Relaxed structures from a DFT study of AlH2(N(CH3)2) adsorbed on W(110)

They can include metastable forms and reference structures, such as a clean host or a free molecule. Learned potentials proposed many of the starting structures, and made any amorphous part.

A slab (AlC2H8NW64), relaxed in rev-vdW-DF2 with the first 32 atoms held:
76
Lattice="10.9878 0 0 -3.6626 10.3594 0 0 0 25" pbc="T T F"
W 0 0 6
W 2.747 0 6
W 5.494 0 6
W 8.241 0 6
W -0.916 2.59 6
W 1.831 2.59 6
W 4.578 2.59 6
W 7.325 2.59 6
W -1.831 5.18 6
W 0.916 5.18 6
W 3.663 5.18 6
W 6.41 5.18 6
W -2.747 7.769 6
W 0 7.769 6
W 2.747 7.769 6
W 5.494 7.769 6
W 0.916 1.295 8.243
W 3.663 1.295 8.243
W 6.41 1.295 8.243
W 9.156 1.295 8.243
W 0 3.885 8.243
W 2.747 3.885 8.243
W 5.494 3.885 8.243
W 8.241 3.885 8.243
W -0.916 6.475 8.243
W 1.831 6.475 8.243
W 4.578 6.475 8.243
W 7.325 6.475 8.243
W -1.831 9.064 8.243
W 0.916 9.064 8.243
W 3.663 9.064 8.243
W 6.41 9.064 8.243
W 0.008 0.012 10.472
W 1.831 2.59 10.494
W 4.583 2.586 10.492
W 7.325 2.591 10.486
W 10.069 2.595 10.491
W 0.91 5.181 10.491
W 3.654 5.168 10.472
W 6.401 5.185 10.498
W 9.153 5.182 10.485
W -0.001 7.77 10.486
W 2.752 7.761 10.493
W 5.488 7.773 10.466
W 8.233 7.775 10.498
W -0.91 10.356 10.492
W 1.836 10.356 10.488
W 4.588 10.358 10.493
W 0.917 1.298 12.646
W 2.744 3.883 12.646
W 3.667 1.292 12.658
W 6.41 1.29 12.664
W 9.148 1.305 12.653
W -0.004 3.888 12.656
W 5.5 3.866 12.656
W 8.239 3.887 12.661
W -0.918 6.476 12.661
W 1.819 6.479 12.653
W 4.571 6.451 12.731
W 7.35 6.457 12.651
W -1.811 9.065 12.656
W 0.921 9.065 12.664
W 3.646 9.076 12.669
W 6.43 9.079 12.731
H 4.736 6.234 14.535
H 6.691 8.995 14.534
Al 5.21 7.971 14.796
N 4.929 8.174 16.552
H 3.661 6.494 16.707
H 6.097 9.925 16.702
C 4.053 7.314 17.327
C 5.453 9.286 17.323
H 3.19 7.877 17.732
H 4.638 9.916 17.729
H 4.588 6.866 18.186
H 6.054 8.93 18.183

A slab (AlC2H8NW64), relaxed in rev-vdW-DF2 with the first 32 atoms held:
76
Lattice="10.9878 0 0 -3.6626 10.3594 0 0 0 25" pbc="T T F"
W 0 0 6
W 2.747 0 6
W 5.494 0 6
W 8.241 0 6
W -0.916 2.59 6
W 1.831 2.59 6
W 4.578 2.59 6
W 7.325 2.59 6
W -1.831 5.18 6
W 0.916 5.18 6
W 3.663 5.18 6
W 6.41 5.18 6
W -2.747 7.769 6
W 0 7.769 6
W 2.747 7.769 6
W 5.494 7.769 6
W 0.916 1.295 8.243
W 3.663 1.295 8.243
W 6.41 1.295 8.243
W 9.156 1.295 8.243
W 0 3.885 8.243
W 2.747 3.885 8.243
W 5.494 3.885 8.243
W 8.241 3.885 8.243
W -0.916 6.475 8.243
W 1.831 6.475 8.243
W 4.578 6.475 8.243
W 7.325 6.475 8.243
W -1.831 9.064 8.243
W 0.916 9.064 8.243
W 3.663 9.064 8.243
W 6.41 9.064 8.243
W 2.738 0.006 10.499
W 5.497 -0.001 10.482
W -0.91 2.586 10.491
W 1.837 2.606 10.469
W 4.586 2.587 10.493
W 7.332 2.585 10.491
W -1.829 5.177 10.482
W 0.913 5.185 10.485
W 3.662 5.18 10.496
W 6.414 5.173 10.493
W -0.015 7.78 10.493
W 2.741 7.77 10.486
W 5.481 7.759 10.469
W 8.232 7.776 10.499
W -3.653 10.353 10.482
W 4.584 10.355 10.491
W 3.692 1.307 12.637
W 2.754 3.896 12.648
W 7.324 6.442 12.637
W 4.57 6.464 12.648
W 6.424 1.293 12.665
W 9.148 1.301 12.669
W 0.936 1.35 12.7
W -0.005 3.909 12.651
W 5.5 3.881 12.665
W 8.248 3.872 12.665
W -0.912 6.454 12.655
W 1.829 6.476 12.659
W 6.364 9.026 12.699
W 0.936 9.068 12.655
W 3.638 9.062 12.651
W -1.77 9.021 12.765
H 1.148 1.355 14.547
H 6.429 8.828 14.548
Al -3.392 10.168 14.663
N -1.882 9.1 15.127
H 3.088 0.4 15.389
H 7.976 7.314 15.387
H -1.248 7.121 15.602
H 0.195 9.161 15.605
C -2.107 7.796 15.781
C -0.728 9.746 15.783
H -2.219 7.927 16.874
H -0.891 9.807 16.875

A slab (AlC2H8NW64), relaxed in rev-vdW-DF2 with the first 32 atoms held:
76
Lattice="10.9878 0 0 -3.6626 10.3594 0 0 0 25" pbc="T T F"
W 0 0 6
W 2.747 0 6
W 5.494 0 6
W 8.241 0 6
W -0.916 2.59 6
W 1.831 2.59 6
W 4.578 2.59 6
W 7.325 2.59 6
W -1.831 5.18 6
W 0.916 5.18 6
W 3.663 5.18 6
W 6.41 5.18 6
W -2.747 7.769 6
W 0 7.769 6
W 2.747 7.769 6
W 5.494 7.769 6
W 0.916 1.295 8.243
W 3.663 1.295 8.243
W 6.41 1.295 8.243
W 9.156 1.295 8.243
W 0 3.885 8.243
W 2.747 3.885 8.243
W 5.494 3.885 8.243
W 8.241 3.885 8.243
W -0.916 6.475 8.243
W 1.831 6.475 8.243
W 4.578 6.475 8.243
W 7.325 6.475 8.243
W -1.831 9.064 8.243
W 0.916 9.064 8.243
W 3.663 9.064 8.243
W 6.41 9.064 8.243
W 2.74 0.006 10.488
W 5.488 0.002 10.486
W -0.9 2.585 10.497
W 1.827 2.604 10.492
W 4.583 2.588 10.483
W 7.332 2.585 10.492
W -1.82 5.171 10.492
W 0.917 5.188 10.483
W 3.667 5.179 10.492
W 6.412 5.179 10.485
W -2.745 7.768 10.482
W -0.002 7.773 10.485
W 2.747 7.77 10.495
W 5.497 7.766 10.493
W 4.564 10.35 10.474
W 7.31 10.358 10.488
W 2.771 3.896 12.636
W 8.227 3.891 12.641
W -0.916 6.503 12.649
W 1.841 6.489 12.648
W 6.408 9.039 12.638
W 3.658 9.055 12.649
W 0.985 1.251 12.703
W 3.69 1.294 12.662
W 6.379 1.293 12.66
W 9.1 1.276 12.713
W 0.004 3.941 12.746
W 5.504 3.886 12.659
W 4.58 6.474 12.667
W 7.328 6.465 12.656
W -1.824 9.044 12.658
W 0.913 9.069 12.66
H 1.047 1.194 14.603
H 9.036 1.268 14.65
Al -0.447 2.115 14.671
N -0.053 3.864 15.18
H 2.036 3.502 15.379
H 8.901 4.444 15.441
H 1.536 5.201 15.628
H -0.907 5.768 15.607
C 1.253 4.149 15.806
C -1.085 4.697 15.822
H 1.21 3.976 16.898
H -1.069 4.554 16.919

A slab (AlC2H8NW64), relaxed in rev-vdW-DF2 with the first 32 atoms held:
76
Lattice="10.9878 0 0 -3.6626 10.3594 0 0 0 25" pbc="T T F"
W 0 0 6
W 2.747 0 6
W 5.494 0 6
W 8.241 0 6
W -0.916 2.59 6
W 1.831 2.59 6
W 4.578 2.59 6
W 7.325 2.59 6
W -1.831 5.18 6
W 0.916 5.18 6
W 3.663 5.18 6
W 6.41 5.18 6
W -2.747 7.769 6
W 0 7.769 6
W 2.747 7.769 6
W 5.494 7.769 6
W 0.916 1.295 8.243
W 3.663 1.295 8.243
W 6.41 1.295 8.243
W 9.156 1.295 8.243
W 0 3.885 8.243
W 2.747 3.885 8.243
W 5.494 3.885 8.243
W 8.241 3.885 8.243
W -0.916 6.475 8.243
W 1.831 6.475 8.243
W 4.578 6.475 8.243
W 7.325 6.475 8.243
W -1.831 9.064 8.243
W 0.916 9.064 8.243
W 3.663 9.064 8.243
W 6.41 9.064 8.243
W 2.743 0.001 10.489
W 10.977 0.007 10.496
W 1.834 2.587 10.488
W 4.577 2.591 10.487
W 7.333 2.575 10.488
W 10.066 2.603 10.491
W -1.828 5.195 10.47
W 0.921 5.178 10.493
W 3.666 5.178 10.492
W 6.419 5.172 10.495
W 0 7.769 10.495
W 2.748 7.766 10.494
W 5.497 7.764 10.487
W 8.237 7.775 10.485
W 4.571 10.346 10.476
W 1.82 10.354 10.478
W 6.376 1.268 12.641
W 0.023 3.891 12.638
W -0.908 6.484 12.64
W 3.667 9.052 12.65
W 0.929 1.295 12.663
W 3.652 1.296 12.662
W 9.185 1.251 12.738
W 2.757 3.886 12.663
W 5.488 3.875 12.662
W 8.244 3.933 12.72
W 1.836 6.479 12.667
W 4.581 6.465 12.661
W 7.318 6.499 12.658
W 6.42 9.043 12.664
W -1.829 9.069 12.658
W 0.92 9.072 12.659
H 9.326 1.273 14.574
H 8.325 4.002 14.567
Al 7.828 2.3 14.751
N 7.02 1.952 16.31
H 5.965 3.781 16.326
H 7.859 0.025 16.501
H 5.013 2.371 16.864
C 6.02 2.833 16.884
H 6.144 0.139 16.982
C 7.115 0.672 16.989
H 6.258 3.071 17.939
H 7.415 0.805 18.046

A slab (AlC2H8NW64), relaxed in rev-vdW-DF2 with the first 32 atoms held:
76
Lattice="10.9878 0 0 -3.6626 10.3594 0 0 0 25" pbc="T T F"
W 0 0 6
W 2.747 0 6
W 5.494 0 6
W 8.241 0 6
W -0.916 2.59 6
W 1.831 2.59 6
W 4.578 2.59 6
W 7.325 2.59 6
W -1.831 5.18 6
W 0.916 5.18 6
W 3.663 5.18 6
W 6.41 5.18 6
W -2.747 7.769 6
W 0 7.769 6
W 2.747 7.769 6
W 5.494 7.769 6
W 0.916 1.295 8.243
W 3.663 1.295 8.243
W 6.41 1.295 8.243
W 9.156 1.295 8.243
W 0 3.885 8.243
W 2.747 3.885 8.243
W 5.494 3.885 8.243
W 8.241 3.885 8.243
W -0.916 6.475 8.243
W 1.831 6.475 8.243
W 4.578 6.475 8.243
W 7.325 6.475 8.243
W -1.831 9.064 8.243
W 0.916 9.064 8.243
W 3.663 9.064 8.243
W 6.41 9.064 8.243
W 5.5 0.003 10.483
W 8.246 0 10.482
W -0.912 2.586 10.487
W 1.83 2.592 10.488
W 4.576 2.595 10.491
W 7.325 2.589 10.49
W 0.915 5.18 10.488
W 3.66 5.185 10.489
W 6.406 5.18 10.492
W 9.152 5.162 10.47
W -0.013 7.777 10.494
W 2.727 7.782 10.499
W 5.49 7.77 10.485
W 8.233 7.755 10.475
W -3.652 10.353 10.492
W -0.896 10.353 10.497
W 3.662 1.323 12.639
W 6.426 1.313 12.632
W 8.252 3.897 12.65
W -0.923 6.445 12.649
W 3.687 9.078 12.647
W 0.909 1.31 12.658
W 9.165 1.298 12.657
W 0.006 3.885 12.665
W 2.746 3.897 12.656
W 5.498 3.893 12.663
W 1.816 6.47 12.662
W 4.568 6.477 12.655
W 7.316 6.476 12.651
W -1.868 9.072 12.724
W 6.395 9.067 12.654
W 0.964 9.087 12.804
H -1.931 9.277 14.55
Al -0.684 8.02 14.908
N 0.885 9.183 15.015
H 3.453 0.656 15.095
H 5.2 0.793 15.511
H 2.124 7.505 15.464
C 4.302 0.154 15.601
H 2.948 9.085 15.57
C 1.994 8.555 15.766
H -0.952 7.346 16.327
H 4.036 0.069 16.672
H 1.787 8.591 16.851
